Relaxed crystal structures

Gd2Au (Pnma), relaxed in r2SCAN:
{"group": "Pnma", "cell": {"a": 7.213, "b": 5.036, "c": 8.977}, "sites": [["Gd", "4c", 0.8518, 0.25, 0.0874], ["Gd", "4c", 0.9924, 0.25, 0.674], ["Au", "4c", 0.2541, 0.25, 0.0905]]}

GdAuIn (P-62m), relaxed in r2SCAN:
{"group": "P-62m", "cell": {"a": 7.78, "c": 3.994}, "sites": [["Gd", "3f", 0.5946, 0, 0], ["In", "3g", 0.2595, 0, 0.5], ["Au", "1a", 0, 0, 0], ["Au", "2d", "1/3", "2/3", 0.5]]}

Gd3Ag2In (P-3m1), relaxed in r2SCAN:
{"group": "P-3m1", "cell": {"a": 5.208, "c": 6.471}, "sites": [["In", "1a", 0, 0, 0], ["Ag", "2d", "1/3", "2/3", 0.3021], ["Gd", "1b", 0, 0, 0.5], ["Gd", "2d", "1/3", "2/3", 0.8126]]}

Gd3Au2In (P-3m1), relaxed in r2SCAN:
{"group": "P-3m1", "cell": {"a": 5.143, "c": 6.473}, "sites": [["In", "1a", 0, 0, 0], ["Au", "2d", "1/3", "2/3", 0.2824], ["Gd", "1b", 0, 0, 0.5], ["Gd", "2d", "1/3", "2/3", 0.8002]]}

LaGdAu (Pnma), relaxed in r2SCAN:
{"group": "Pnma", "cell": {"a": 7.439, "b": 5.059, "c": 9.189}, "sites": [["Gd", "4c", 0.8544, 0.25, 0.0857], ["La", "4c", 0.9905, 0.25, 0.6744], ["Au", "4c", 0.2453, 0.25, 0.0958]]}

GdAuGa (Pnma), relaxed in r2SCAN:
{"group": "Pnma", "cell": {"a": 7.218, "b": 4.506, "c": 7.751}, "sites": [["Gd", "4c", 0.0028, 0.25, 0.7137], ["Ga", "4c", 0.1951, 0.25, 0.0849], ["Au", "4c", 0.2876, 0.25, 0.4155]]}

CeGdAu (Pnma), relaxed in r2SCAN:
{"group": "Pnma", "cell": {"a": 7.237, "b": 5.027, "c": 9.242}, "sites": [["Gd", "4c", 0.8499, 0.25, 0.0852], ["Ce", "4c", 0.9884, 0.25, 0.6782], ["Au", "4c", 0.2533, 0.25, 0.0959]]}

LaGd2Au2In (P-3m1), relaxed in r2SCAN:
{"group": "P-3m1", "cell": {"a": 5.161, "c": 6.746}, "sites": [["In", "1a", 0, 0, 0], ["Au", "2d", "1/3", "2/3", 0.2687], ["La", "1b", 0, 0, 0.5], ["Gd", "2d", "1/3", "2/3", 0.8132]]}
